Relaxed structures from a DFT study of these cases:
- RuO4 adsorbed on amorphous SiO2 with 4.1 Si-CH3 per nm²
- the reaction C-H* + RuO4 → C-(RuO4·H)* on amorphous SiO2 with 4.1 Si-CH3 per nm²
- the reaction RuO4 → RuO4* (with its Ru=O added across a bond of the surface's Si, which opens) on amorphous SiO2 with 4.1 Si-CH3 per nm²
- the reaction RuO4 → RuO4 (which only trades O with the surface, and is left with no bond to it) on amorphous SiO2 with 4.1 Si-CH3 per nm²

They can include metastable forms and reference structures, such as a clean host or a free molecule. Learned potentials proposed many of the starting structures, and made any amorphous part.

A slab (C6H24O58RuSi29), relaxed in r2SCAN+rVV10 with the first 34 atoms held:
118
Lattice="12.0481 0 0 -0.1842 12.0409 0 0 0 27.5" pbc="T T F"
H 6.495 8.504 6
H 1.397 2.37 6.221
H 5.891 4.253 6.189
H 11.44 11.547 6.236
O 0.269 11.59 6.618
O 0.771 2.226 6.933
O 8.161 3.645 7.092
H 10.634 4.226 7.212
Si 6.606 3.958 7.436
Si 6.571 8.685 7.449
Si 0.771 0.764 7.654
O 7.192 10.182 7.744
H 2.94 4.14 7.884
Si 9.444 3.98 8.027
O 5.941 2.668 8.148
O 7.549 7.546 8.092
O 5.076 8.57 8.086
O 2.237 0.405 8.21
O 6.488 5.182 8.481
O 9.145 0.083 8.704
O 11.695 0.874 8.784
O 9.067 5.368 8.81
O 3.884 10.753 8.875
O 9.703 2.679 8.951
Si 7.654 6.183 8.968
Si 7.948 10.878 9
Si 3.326 0.06 9.346
Si 10.2 1.178 9.301
Si 4.285 9.267 9.312
O 8.806 9.659 9.647
O 2.968 8.441 9.835
O 6.863 11.426 10.101
O 5.329 9.28 10.562
O 2.308 11.819 10.685
Si 2.997 4.313 9.332
O 3.011 5.907 9.476
O 4.472 1.162 9.659
Si 5.355 2.518 9.668
O 4.356 3.737 9.989
O 1.761 3.661 10.162
O 7.329 6.458 10.527
Si 2.856 7.031 10.595
O 6.511 2.633 10.818
O 10.339 1.089 10.901
Si 9.221 9.487 11.204
O 1.427 6.803 11.335
O 10.703 10.043 11.431
O 11.701 3.286 11.593
O 4.145 7.037 11.593
Si 1.27 3.351 11.675
O 9.041 7.977 11.718
Si 7.105 11.461 11.711
O 9.022 3.144 11.818
Si 10.441 2.331 11.939
Si 4.982 8.406 11.921
Si 7.574 2.416 12.026
Si 7.703 7.089 11.964
Si 2.018 0.324 12.123
O 7.922 0.847 12.059
O 8.204 10.361 12.093
O 1.962 1.957 12.171
O 0.335 11.857 12.351
O 6.424 7.962 12.516
O 1.672 4.592 12.688
Si 11.46 10.604 12.74
O 5.885 11.235 12.748
Si 1.182 6.159 12.81
O 3.975 9.269 12.849
O 8.067 5.987 13.066
O 0.346 9.358 13.176
O 2.788 11.689 13.252
O 10.74 1.758 13.408
O 11.734 6.202 13.445
O 7.077 2.738 13.543
O 4.127 2.774 13.849
O 1.964 7.211 13.793
Si 3.38 10.326 13.93
O 10.415 11.179 13.856
H 10.424 4.325 14.136
H 8.965 3.428 14.293
Si 1.17 8.558 14.317
Si 5.99 11.213 14.41
Si 10.321 0.636 14.501
Si 8.583 5.829 14.615
C 9.515 4.24 14.732
H 7.07 9.085 14.734
H 8.3 10.337 14.707
O 8.756 0.948 14.829
O 6.204 0.697 14.93
Si 7.366 1.814 14.893
O 2.266 9.597 14.859
O 4.556 10.691 14.947
O 1.625 2.567 14.99
Si 11.33 6.655 15.003
O 9.735 6.952 14.994
C 7.299 10.102 15.055
Ru 3.216 3.073 15.228
H 6.305 5.409 15.42
O 0.062 8.052 15.377
O 3.246 4.721 15.58
H 6.754 7.099 15.616
H 9.8 3.977 15.748
C 7.119 6.074 15.715
H -0.018 4.412 15.843
H 0.306 0.536 15.866
C 11.303 0.766 16.047
H 7.283 10.127 16.148
C 11.964 5.425 16.237
H 11.245 1.767 16.477
O 3.876 2.218 16.519
C 7.206 2.74 16.475
H 6.247 3.255 16.529
H 0.916 5.743 16.536
H 7.991 3.458 16.685
H 10.927 0.054 16.785
H 7.347 5.902 16.768
H 11.346 5.403 17.137
H 7.205 1.988 17.269

A slab (C6H24O58RuSi29), relaxed in r2SCAN+rVV10 with the first 34 atoms held:
118
Lattice="12.0481 0 0 -0.1842 12.0409 0 0 0 27.5" pbc="T T F"
H 6.495 8.504 6
H 1.397 2.37 6.221
H 5.891 4.253 6.189
H 11.44 11.547 6.236
O 0.269 11.59 6.618
O 0.771 2.226 6.933
O 8.161 3.645 7.092
H 10.634 4.226 7.212
Si 6.606 3.958 7.436
Si 6.571 8.685 7.449
Si 0.771 0.764 7.654
O 7.192 10.182 7.744
H 2.94 4.14 7.884
Si 9.444 3.98 8.027
O 5.941 2.668 8.148
O 7.549 7.546 8.092
O 5.076 8.57 8.086
O 2.237 0.405 8.21
O 6.488 5.182 8.481
O 9.145 0.083 8.704
O 11.695 0.874 8.784
O 9.067 5.368 8.81
O 3.884 10.753 8.875
O 9.703 2.679 8.951
Si 7.654 6.183 8.968
Si 7.948 10.878 9
Si 3.326 0.06 9.346
Si 10.2 1.178 9.301
Si 4.285 9.267 9.312
O 8.806 9.659 9.647
O 2.968 8.441 9.835
O 6.863 11.426 10.101
O 5.329 9.28 10.562
O 2.308 11.819 10.685
Si 2.997 4.312 9.333
O 3.012 5.907 9.475
O 4.472 1.162 9.659
Si 5.355 2.518 9.668
O 4.356 3.737 9.989
O 1.762 3.662 10.163
O 7.33 6.456 10.527
Si 2.855 7.031 10.594
O 6.511 2.632 10.817
O 10.339 1.089 10.901
Si 9.22 9.487 11.204
O 1.427 6.802 11.334
O 10.703 10.042 11.434
O 11.701 3.286 11.592
O 4.144 7.037 11.593
Si 1.27 3.351 11.676
O 9.04 7.977 11.718
Si 7.104 11.461 11.711
O 9.022 3.144 11.817
Si 10.441 2.332 11.938
Si 4.981 8.406 11.921
Si 7.574 2.415 12.025
Si 7.702 7.089 11.965
Si 2.016 0.323 12.122
O 7.922 0.847 12.06
O 8.203 10.361 12.093
O 1.959 1.956 12.172
O 0.333 11.857 12.349
O 6.423 7.963 12.516
O 1.672 4.591 12.689
Si 11.459 10.604 12.743
O 5.883 11.232 12.744
Si 1.182 6.159 12.809
O 3.973 9.269 12.849
O 8.064 5.991 13.071
O 0.347 9.359 13.179
O 2.785 11.687 13.253
O 10.739 1.761 13.408
O 11.733 6.203 13.442
O 7.079 2.738 13.542
O 4.142 2.762 13.82
O 1.964 7.21 13.792
Si 3.379 10.325 13.93
O 10.417 11.181 13.86
H 10.414 4.329 14.133
H 8.955 3.433 14.294
Si 1.171 8.556 14.319
Si 5.989 11.212 14.406
Si 10.322 0.639 14.503
Si 8.581 5.835 14.62
C 9.507 4.243 14.734
H 7.085 9.089 14.698
H 8.303 10.353 14.737
O 8.757 0.95 14.834
O 6.206 0.697 14.923
Si 7.367 1.814 14.893
O 2.268 9.595 14.861
O 4.555 10.693 14.946
O 1.664 2.569 15.013
Si 11.334 6.652 15.002
O 9.74 6.952 14.998
C 7.295 10.099 15.053
Ru 3.267 3.051 15.224
H 6.274 5.506 15.408
O 0.065 8.049 15.378
O 3.326 4.692 15.602
H 9.797 3.98 15.748
C 7.13 6.102 15.731
H 6.83 7.151 15.691
H -0.03 4.402 15.842
H 0.307 0.544 15.872
C 11.304 0.78 16.048
H 7.249 10.096 16.145
C -0.074 5.419 16.228
H 6.327 3.408 16.447
H 11.248 1.786 16.466
O 3.944 2.166 16.484
C 7.195 2.75 16.468
H 0.939 5.724 16.503
H 8.06 3.343 16.749
H 10.923 0.079 16.794
H 7.353 5.861 16.771
H 11.377 5.415 17.143
H 7.017 2.01 17.252

A slab (C6H24O58RuSi29), relaxed in r2SCAN+rVV10 with the first 34 atoms held:
118
Lattice="12.0481 0 0 -0.1842 12.0409 0 0 0 27.5" pbc="T T F"
H 6.495 8.504 6
H 1.397 2.37 6.221
H 5.891 4.253 6.189
H 11.44 11.547 6.236
O 0.269 11.59 6.618
O 0.771 2.226 6.933
O 8.161 3.645 7.092
H 10.634 4.226 7.212
Si 6.606 3.958 7.436
Si 6.571 8.685 7.449
Si 0.771 0.764 7.654
O 7.192 10.182 7.744
H 2.94 4.14 7.884
Si 9.444 3.98 8.027
O 5.941 2.668 8.148
O 7.549 7.546 8.092
O 5.076 8.57 8.086
O 2.237 0.405 8.21
O 6.488 5.182 8.481
O 9.145 0.083 8.704
O 11.695 0.874 8.784
O 9.067 5.368 8.81
O 3.884 10.753 8.875
O 9.703 2.679 8.951
Si 7.654 6.183 8.968
Si 7.948 10.878 9
Si 3.326 0.06 9.346
Si 10.2 1.178 9.301
Si 4.285 9.267 9.312
O 8.806 9.659 9.647
O 2.968 8.441 9.835
O 6.863 11.426 10.101
O 5.329 9.28 10.562
O 2.308 11.819 10.685
Si 2.995 4.303 9.336
O 2.982 5.897 9.482
O 4.467 1.165 9.658
Si 5.356 2.518 9.665
O 4.366 3.745 9.985
O 1.778 3.622 10.169
O 7.332 6.453 10.53
Si 2.848 7.031 10.596
O 6.521 2.62 10.8
O 10.344 1.097 10.902
Si 9.229 9.489 11.203
O 1.423 6.816 11.348
O 10.707 10.049 11.448
O 11.715 3.281 11.598
O 4.149 7.028 11.58
Si 1.288 3.337 11.69
O 9.047 7.975 11.711
Si 7.108 11.455 11.711
O 9.017 3.148 11.826
Si 10.442 2.342 11.939
Si 4.98 8.399 11.914
Si 7.573 2.402 12.016
Si 7.702 7.101 11.959
Si 2.032 0.316 12.135
O 7.936 0.837 12.051
O 8.205 10.353 12.091
O 1.976 1.95 12.215
O 0.35 11.846 12.375
O 6.423 7.966 12.511
O 1.687 4.591 12.678
O 5.89 11.219 12.744
Si 1.197 6.149 12.818
O 3.967 9.248 12.844
Si 11.451 10.613 12.767
O 8.066 6.012 13.082
O 0.307 9.352 13.23
O 2.812 11.669 13.246
O 10.727 1.789 13.418
O 7.027 2.712 13.512
O 11.76 6.167 13.486
O 1.978 7.211 13.795
Si 3.395 10.312 13.93
O 10.4 11.213 13.865
H 8.796 3.529 14.324
H 10.35 4.267 14.345
Si 1.178 8.551 14.334
Si 6.009 11.182 14.408
Si 10.296 0.669 14.513
Si 8.604 5.913 14.61
H 8.324 10.309 14.671
O 8.735 0.99 14.843
C 9.38 4.269 14.843
H 7.097 9.057 14.803
O 6.199 0.664 14.929
Si 7.317 1.821 14.888
O 2.278 9.591 14.863
O 4.582 10.638 14.945
Si 11.363 6.638 15.036
O 9.777 6.993 14.977
C 7.331 10.094 15.056
H 5.186 7.736 15.326
O 0.119 8.014 15.425
O 7.301 6.278 15.548
H 0.321 0.713 15.813
H 4.695 6.087 15.783
H 9.518 3.986 15.884
H 11.906 4.369 15.935
C 11.307 0.83 16.037
C 4.797 7.115 16.135
H 7.351 10.175 16.145
H 6.937 3.903 16.156
C 11.903 5.396 16.296
C 7.076 2.85 16.393
H 3.823 7.502 16.444
H 11.162 1.805 16.508
H 0.872 5.651 16.602
H 11.034 0.061 16.763
H 6.177 2.499 16.902
H 7.904 2.768 17.097
H 11.277 5.443 17.19
O 5.604 7.196 17.307
Ru 7.426 6.79 17.375
O 8.259 8.229 17.561
O 7.649 5.401 18.289

A slab (C6H24O58RuSi29), relaxed in r2SCAN+rVV10 with the first 34 atoms held:
118
Lattice="12.0481 0 0 -0.1842 12.0409 0 0 0 27.5" pbc="T T F"
H 6.495 8.504 6
H 1.397 2.37 6.221
H 5.891 4.253 6.189
H 11.44 11.547 6.236
O 0.269 11.59 6.618
O 0.771 2.226 6.933
O 8.161 3.645 7.092
H 10.634 4.226 7.212
Si 6.606 3.958 7.436
Si 6.571 8.685 7.449
Si 0.771 0.764 7.654
O 7.192 10.182 7.744
H 2.94 4.14 7.884
Si 9.444 3.98 8.027
O 5.941 2.668 8.148
O 7.549 7.546 8.092
O 5.076 8.57 8.086
O 2.237 0.405 8.21
O 6.488 5.182 8.481
O 9.145 0.083 8.704
O 11.695 0.874 8.784
O 9.067 5.368 8.81
O 3.884 10.753 8.875
O 9.703 2.679 8.951
Si 7.654 6.183 8.968
Si 7.948 10.878 9
Si 3.326 0.06 9.346
Si 10.2 1.178 9.301
Si 4.285 9.267 9.312
O 8.806 9.659 9.647
O 2.968 8.441 9.835
O 6.863 11.426 10.101
O 5.329 9.28 10.562
O 2.308 11.819 10.685
Si 2.994 4.308 9.334
O 2.994 5.902 9.483
O 4.47 1.163 9.66
Si 5.355 2.519 9.667
O 4.358 3.74 9.987
O 1.765 3.643 10.162
O 7.33 6.457 10.527
Si 2.849 7.033 10.597
O 6.513 2.628 10.814
O 10.338 1.088 10.901
Si 9.222 9.486 11.203
O 1.418 6.822 11.338
O 10.703 10.045 11.432
O 11.706 3.279 11.597
O 4.141 7.035 11.591
Si 1.276 3.349 11.681
O 9.04 7.976 11.718
Si 7.105 11.458 11.711
O 9.021 3.142 11.82
Si 10.441 2.331 11.94
Si 4.979 8.404 11.919
Si 7.573 2.412 12.024
Si 7.702 7.089 11.965
Si 2.02 0.323 12.124
O 7.922 0.843 12.062
O 8.205 10.359 12.093
O 1.971 1.956 12.185
O 0.336 11.858 12.355
O 6.42 7.961 12.516
O 1.671 4.603 12.673
Si 11.457 10.607 12.743
O 5.884 11.224 12.743
Si 1.173 6.163 12.807
O 3.964 9.267 12.842
O 8.066 5.991 13.071
O 0.341 9.361 13.182
O 2.789 11.689 13.258
O 10.733 1.761 13.412
O 11.726 6.201 13.446
O 7.067 2.732 13.537
O 1.956 7.208 13.798
Si 3.379 10.321 13.931
O 10.409 11.185 13.856
O 4.096 2.7 14.053
H 10.411 4.313 14.172
H 8.94 3.433 14.303
Si 1.165 8.557 14.321
Si 5.994 11.196 14.405
Si 10.315 0.64 14.506
Si 8.574 5.834 14.624
H 7.091 9.078 14.725
H 8.311 10.339 14.703
O 8.752 0.961 14.845
C 9.491 4.238 14.753
O 6.202 0.681 14.923
Si 7.351 1.811 14.889
O 2.264 9.595 14.861
O 4.564 10.666 14.943
O 1.502 2.681 14.978
Si 11.329 6.653 15.006
O 9.734 6.949 15.004
C 7.311 10.096 15.049
Ru 3.128 2.651 15.425
H 6.287 5.44 15.421
O 0.058 8.052 15.38
H 6.76 7.122 15.63
C 7.11 6.092 15.72
H 9.755 3.973 15.775
H 0.307 0.524 15.859
H 11.942 4.398 15.902
C 11.306 0.762 16.047
H 7.293 10.119 16.142
C -0.071 5.432 16.238
O 3.431 1.238 16.283
O 3.468 3.988 16.395
H 0.973 5.688 16.437
H 11.255 1.762 16.482
C 7.135 2.745 16.46
H 6.179 3.272 16.462
H 7.911 3.465 16.699
H 10.932 0.048 16.785
H 7.335 5.908 16.772
H 11.442 5.508 17.188
H 7.097 2.003 17.262

A slab (C6H24O58RuSi29), relaxed in r2SCAN+rVV10 with the first 34 atoms held:
118
Lattice="12.0481 0 0 -0.1842 12.0409 0 0 0 27.5" pbc="T T F"
H 6.495 8.504 6
H 1.397 2.37 6.221
H 5.891 4.253 6.189
H 11.44 11.547 6.236
O 0.269 11.59 6.618
O 0.771 2.226 6.933
O 8.161 3.645 7.092
H 10.634 4.226 7.212
Si 6.606 3.958 7.436
Si 6.571 8.685 7.449
Si 0.771 0.764 7.654
O 7.192 10.182 7.744
H 2.94 4.14 7.884
Si 9.444 3.98 8.027
O 5.941 2.668 8.148
O 7.549 7.546 8.092
O 5.076 8.57 8.086
O 2.237 0.405 8.21
O 6.488 5.182 8.481
O 9.145 0.083 8.704
O 11.695 0.874 8.784
O 9.067 5.368 8.81
O 3.884 10.753 8.875
O 9.703 2.679 8.951
Si 7.654 6.183 8.968
Si 7.948 10.878 9
Si 3.326 0.06 9.346
Si 10.2 1.178 9.301
Si 4.285 9.267 9.312
O 8.806 9.659 9.647
O 2.968 8.441 9.835
O 6.863 11.426 10.101
O 5.329 9.28 10.562
O 2.308 11.819 10.685
Si 2.994 4.311 9.332
O 3.005 5.905 9.472
O 4.471 1.163 9.659
Si 5.352 2.519 9.664
O 4.356 3.739 9.988
O 1.765 3.65 10.163
O 7.333 6.454 10.528
Si 2.853 7.03 10.592
O 6.512 2.635 10.806
O 10.333 1.089 10.902
Si 9.217 9.489 11.208
O 1.423 6.805 11.327
O 10.693 10.054 11.456
O 11.707 3.273 11.584
O 4.147 7.031 11.585
Si 1.277 3.344 11.679
O 9.041 7.978 11.719
Si 7.1 11.463 11.711
O 9.017 3.146 11.823
Si 10.439 2.336 11.934
Si 4.984 8.399 11.917
Si 7.568 2.417 12.018
Si 7.706 7.085 11.966
Si 2.019 0.321 12.127
O 7.919 0.85 12.051
O 8.197 10.362 12.097
O 1.986 1.959 12.184
O 0.329 11.867 12.341
O 6.425 7.957 12.514
O 1.661 4.59 12.683
O 5.879 11.24 12.745
Si 1.169 6.154 12.799
Si 11.461 10.619 12.758
O 3.981 9.257 12.85
O 8.067 5.986 13.072
O 0.339 9.373 13.202
O 2.782 11.664 13.247
O 10.736 1.775 13.41
O 11.717 6.205 13.422
O 7.032 2.737 13.522
O 1.951 7.201 13.787
Si 3.377 10.307 13.932
O 10.433 11.212 13.887
H 10.397 4.305 14.15
H 8.925 3.43 14.287
Si 1.163 8.547 14.327
H 2.995 2.555 14.354
Si 5.981 11.213 14.407
Si 10.283 0.663 14.484
Si 8.576 5.828 14.625
C 9.485 4.226 14.743
H 7.073 9.095 14.734
H 8.299 10.35 14.713
O 8.719 0.955 14.786
O 6.174 0.701 14.924
Si 7.33 1.822 14.878
O 2.278 9.566 14.862
O 4.551 10.684 14.947
Si 11.332 6.632 14.994
O 9.739 6.937 15.002
C 7.296 10.113 15.056
O 1.33 1.732 15.174
C 2.684 2.155 15.321
O 0.061 8.028 15.382
H 6.31 5.407 15.473
H 3.333 1.314 15.586
H 6.738 7.111 15.593
C 7.118 6.096 15.725
H 9.764 3.943 15.756
H -0.018 4.365 15.779
O 11.001 0.804 15.93
H 2.753 2.94 16.082
H 7.279 10.137 16.149
C -0.058 5.375 16.184
C 7.144 2.746 16.455
H 6.132 3.153 16.515
H 0.958 5.673 16.452
H 7.848 3.549 16.636
Ru 0.64 1.029 16.757
H 7.368 5.97 16.78
O 1.213 11.598 16.994
H 11.413 5.343 17.11
H 7.246 2.012 17.259
O 0.581 2.325 17.823

A slab (C6H24O54Si29), relaxed in r2SCAN+rVV10 with the first 34 atoms held:
113
Lattice="12.0481 0 0 -0.1842 12.0409 0 0 0 27.5" pbc="T T F"
H 6.495 8.504 6
H 1.397 2.37 6.221
H 5.891 4.253 6.189
H 11.44 11.547 6.236
O 0.269 11.59 6.618
O 0.771 2.226 6.933
O 8.161 3.645 7.092
H 10.634 4.226 7.212
Si 6.606 3.958 7.436
Si 6.571 8.685 7.449
Si 0.771 0.764 7.654
O 7.192 10.182 7.744
H 2.94 4.14 7.884
Si 9.444 3.98 8.027
O 5.941 2.668 8.148
O 7.549 7.546 8.092
O 5.076 8.57 8.086
O 2.237 0.405 8.21
O 6.488 5.182 8.481
O 9.145 0.083 8.704
O 11.695 0.874 8.784
O 9.067 5.368 8.81
O 3.884 10.753 8.875
O 9.703 2.679 8.951
Si 7.654 6.183 8.968
Si 7.948 10.878 9
Si 3.326 0.06 9.346
Si 10.2 1.178 9.301
Si 4.285 9.267 9.312
O 8.806 9.659 9.647
O 2.968 8.441 9.835
O 6.863 11.426 10.101
O 5.329 9.28 10.562
O 2.308 11.819 10.685
Si 2.997 4.305 9.335
O 2.989 5.9 9.478
O 4.468 1.165 9.659
Si 5.356 2.518 9.666
O 4.366 3.745 9.985
O 1.779 3.63 10.172
O 7.332 6.454 10.527
Si 2.85 7.03 10.594
O 6.512 2.622 10.814
O 10.333 1.086 10.901
Si 9.224 9.486 11.204
O 1.422 6.817 11.338
O 10.703 10.05 11.439
O 11.709 3.271 11.582
O 4.148 7.028 11.581
Si 1.28 3.34 11.688
O 9.045 7.975 11.715
Si 7.104 11.454 11.711
O 9.016 3.141 11.82
Si 10.439 2.334 11.932
Si 4.982 8.397 11.915
Si 7.571 2.406 12.025
Si 7.707 7.088 11.963
Si 2.028 0.32 12.131
O 7.922 0.839 12.066
O 8.204 10.355 12.093
O 1.976 1.955 12.215
O 0.34 11.86 12.357
O 6.425 7.958 12.513
O 1.653 4.596 12.682
O 5.884 11.218 12.744
Si 1.169 6.158 12.806
O 3.97 9.247 12.848
Si 11.458 10.613 12.75
O 8.067 5.991 13.072
O 0.336 9.364 13.193
O 2.796 11.663 13.247
O 10.734 1.774 13.406
O 11.719 6.207 13.439
O 7.051 2.722 13.536
O 1.952 7.204 13.798
Si 3.384 10.306 13.931
O 10.416 11.198 13.866
H 10.4 4.315 14.18
H 8.918 3.45 14.287
Si 1.164 8.553 14.324
Si 5.997 11.185 14.405
Si 10.32 0.657 14.505
Si 8.571 5.843 14.626
H 7.121 9.07 14.691
H 8.321 10.349 14.723
C 9.476 4.241 14.755
O 6.211 0.666 14.928
O 8.759 0.971 14.851
Si 7.347 1.807 14.892
O 2.27 9.582 14.864
O 4.568 10.654 14.945
Si 11.325 6.651 15
O 9.732 6.957 15.002
C 7.318 10.083 15.044
O 0.062 8.043 15.387
H 6.306 5.419 15.472
H 6.728 7.126 15.587
C 7.111 6.112 15.724
H 0.362 0.794 15.769
H 9.729 3.957 15.774
H -0.053 4.392 15.835
C 11.347 0.833 16.018
H 7.28 10.079 16.136
C 11.96 5.409 16.221
H 11.149 1.781 16.521
C 7.115 2.745 16.456
H 6.083 3.101 16.503
H 0.927 5.703 16.497
H 7.777 3.588 16.62
H 11.142 0.024 16.722
H 7.356 5.99 16.78
H 11.363 5.409 17.136
H 7.25 2.036 17.277

A slab (C6H24O54Si29), relaxed in r2SCAN+rVV10 with the first 34 atoms held:
113
Lattice="12.0481 0 0 -0.1842 12.0409 0 0 0 27.5" pbc="T T F"
H 6.495 8.504 6
H 1.397 2.37 6.221
H 5.891 4.253 6.189
H 11.44 11.547 6.235
O 0.269 11.591 6.618
O 0.771 2.226 6.933
O 8.161 3.645 7.092
H 10.633 4.226 7.212
Si 6.606 3.958 7.436
Si 6.571 8.685 7.449
Si 0.771 0.764 7.654
O 7.192 10.182 7.743
H 2.94 4.14 7.884
Si 9.444 3.98 8.027
O 5.941 2.668 8.148
O 7.549 7.546 8.092
O 5.076 8.57 8.086
O 2.237 0.405 8.21
O 6.488 5.182 8.481
O 9.145 0.083 8.704
O 11.695 0.874 8.784
O 9.067 5.368 8.81
O 3.884 10.753 8.875
O 9.703 2.679 8.951
Si 7.654 6.183 8.968
Si 7.948 10.878 9
Si 3.326 0.06 9.347
Si 10.2 1.178 9.301
Si 4.285 9.267 9.312
O 8.806 9.659 9.647
O 2.968 8.441 9.835
O 6.863 11.426 10.101
O 5.329 9.28 10.562
O 2.308 11.819 10.685
Si 2.997 4.306 9.335
O 2.988 5.9 9.48
O 4.468 1.165 9.659
Si 5.356 2.518 9.666
O 4.367 3.746 9.985
O 1.779 3.63 10.171
O 7.33 6.455 10.527
Si 2.849 7.031 10.595
O 6.512 2.621 10.814
O 10.333 1.087 10.901
Si 9.223 9.486 11.204
O 1.421 6.819 11.339
O 10.702 10.049 11.44
O 11.709 3.272 11.581
O 4.146 7.029 11.584
Si 1.28 3.341 11.687
O 9.044 7.974 11.715
Si 7.104 11.455 11.711
O 9.015 3.143 11.819
Si 10.439 2.335 11.931
Si 4.981 8.398 11.916
Si 7.571 2.406 12.025
Si 7.705 7.088 11.963
Si 2.026 0.321 12.131
O 7.924 0.839 12.065
O 8.203 10.355 12.093
O 1.975 1.956 12.215
O 0.338 11.861 12.355
O 6.424 7.959 12.513
O 1.653 4.597 12.683
Si 11.458 10.613 12.749
O 5.883 11.222 12.743
Si 1.168 6.159 12.806
O 3.969 9.25 12.847
O 8.065 5.99 13.07
O 0.337 9.365 13.193
O 2.793 11.665 13.249
O 10.734 1.776 13.405
O 11.717 6.209 13.439
O 7.052 2.72 13.536
O 1.951 7.204 13.798
Si 3.383 10.307 13.931
O 10.414 11.199 13.863
H 10.393 4.317 14.176
H 8.915 3.448 14.299
Si 1.163 8.554 14.325
Si 5.997 11.186 14.404
Si 10.322 0.658 14.504
Si 8.567 5.846 14.624
H 7.115 9.07 14.693
H 8.318 10.347 14.699
C 9.474 4.244 14.757
O 6.214 0.666 14.93
O 8.762 0.971 14.854
Si 7.349 1.806 14.893
O 2.269 9.584 14.865
O 4.568 10.656 14.944
Si 11.321 6.654 15
O 9.728 6.96 15.001
C 7.32 10.084 15.037
H 6.288 5.445 15.44
O 0.058 8.046 15.385
H 6.739 7.14 15.595
C 7.102 6.118 15.716
H 0.367 0.697 15.76
H 9.734 3.969 15.777
H -0.053 4.397 15.836
C 11.36 0.83 16.01
H 7.299 10.087 16.13
C 11.954 5.413 16.224
H 11.238 1.813 16.467
C 7.118 2.747 16.455
H 6.096 3.131 16.486
H 0.918 5.71 16.507
H 7.8 3.569 16.635
H 11.098 0.073 16.753
H 7.334 5.971 16.772
H 11.351 5.409 17.134
H 7.216 2.03 17.275

A slab (C6H24O58RuSi29), relaxed in r2SCAN+rVV10 with the first 34 atoms held:
118
Lattice="12.0481 0 0 -0.1842 12.0409 0 0 0 27.5" pbc="T T F"
H 6.495 8.504 6
H 1.397 2.37 6.221
H 5.891 4.253 6.189
H 11.44 11.547 6.236
O 0.269 11.59 6.618
O 0.771 2.226 6.933
O 8.161 3.645 7.092
H 10.634 4.226 7.212
Si 6.606 3.958 7.436
Si 6.571 8.685 7.449
Si 0.771 0.764 7.654
O 7.192 10.182 7.744
H 2.94 4.14 7.884
Si 9.444 3.98 8.027
O 5.941 2.668 8.148
O 7.549 7.546 8.092
O 5.076 8.57 8.086
O 2.237 0.405 8.21
O 6.488 5.182 8.481
O 9.145 0.083 8.704
O 11.695 0.874 8.784
O 9.067 5.368 8.81
O 3.884 10.753 8.875
O 9.703 2.679 8.951
Si 7.654 6.183 8.968
Si 7.948 10.878 9.001
Si 3.326 0.06 9.347
Si 10.2 1.178 9.301
Si 4.285 9.267 9.312
O 8.806 9.659 9.647
O 2.968 8.441 9.835
O 6.863 11.426 10.101
O 5.329 9.28 10.562
O 2.308 11.819 10.685
Si 2.942 4.28 9.349
O 2.947 5.876 9.488
O 4.475 1.156 9.66
Si 5.341 2.523 9.651
O 4.314 3.714 9.995
O 1.711 3.601 10.191
O 7.331 6.476 10.522
Si 2.858 7.023 10.593
O 6.554 2.66 10.721
O 10.257 1.045 10.908
Si 9.24 9.522 11.209
O 1.451 6.798 11.37
O 10.762 9.968 11.438
O 4.176 7.015 11.553
Si 1.266 3.274 11.726
O 9.01 8.027 11.741
Si 7.098 11.495 11.711
O 11.703 3.086 11.774
O 9.004 3.114 11.909
Si 4.981 8.398 11.912
Si 10.363 2.204 12.04
Si 7.498 2.492 12.027
Si 7.689 7.115 11.958
Si 2.057 0.295 12.137
O 8.301 10.497 12.083
O 7.741 0.911 12.203
O 2.04 1.926 12.242
O 0.352 11.845 12.298
O 6.421 7.988 12.525
O 1.653 4.542 12.693
Si 11.626 10.483 12.694
O 5.844 11.136 12.663
Si 1.19 6.106 12.818
O 3.934 9.203 12.844
O 8.046 6.003 13.05
O 0.614 9.28 13.006
O 2.786 11.614 13.263
O 6.782 3.042 13.374
O 11.725 6.177 13.41
O 10.443 1.54 13.504
O 2.001 7.091 13.848
Si 3.394 10.262 13.944
O 10.749 10.972 13.976
Si 1.251 8.491 14.279
Si 5.879 11.412 14.299
H 10.181 4.292 14.36
O 5.674 0.931 14.502
Si 10.948 0.454 14.603
H 1.18 1.435 14.626
H 8.669 3.503 14.612
Si 8.487 5.981 14.628
H 8.305 11.097 14.706
Si 6.472 2.299 14.805
H 7.36 9.623 14.782
C 9.258 4.34 14.943
Si 11.303 6.688 14.941
O 9.725 7.033 14.912
O 2.314 9.52 14.904
O 4.601 10.634 14.921
C 7.369 10.681 15.058
C 0.526 0.935 15.341
H 4.629 3.776 15.31
H 6.111 6.156 15.296
O 0.043 8.094 15.264
O 7.891 1.684 15.406
H 7.013 7.629 15.633
H 1.046 0.06 15.738
C 7.063 6.539 15.665
O 9.892 0.438 15.853
C 5.466 3.379 15.89
H 11.812 4.447 15.937
H 9.51 4.222 15.996
H 7.338 10.749 16.147
H 0.359 1.623 16.173
C 11.901 5.493 16.221
H 6.024 4.21 16.312
H 0.909 5.706 16.406
H 5.064 2.789 16.715
H 7.178 6.251 16.713
Ru 8.9 1.572 17.039
H 11.374 5.633 17.168
O 10.358 2.282 17.526
O 7.835 2.787 17.56
O 8.49 0.295 18.046
